Relaxed surfaces of C5Zr2Al4 (R-3m)

Miller indices refer to the conventional cell with roughly a = 3.3 Å, c = 41.0 Å. A slab's termination, or an adsorbate's site, needn't be the most stable one. Unless it was free, the lattice is the bulk crystal's, which may come from another functional.

A (0001) slab (4 Al, 5 C and 2 Zr atoms), relaxed in r2SCAN+rVV10:
11
Lattice="3.3383 0 0 -1.6692 2.8911 0 0 0 26.816" pbc="T T F"
Al 0 0 7.592
C 0 1.927 7.794
Al 0 1.927 9.755
C 0 0 10.654
Zr 1.669 0.964 12.053
C 0 1.927 13.408
Zr 0 0 14.763
C 1.669 0.964 16.162
Al 0 1.927 17.061
C 0 1.927 19.022
Al 1.669 0.964 19.224
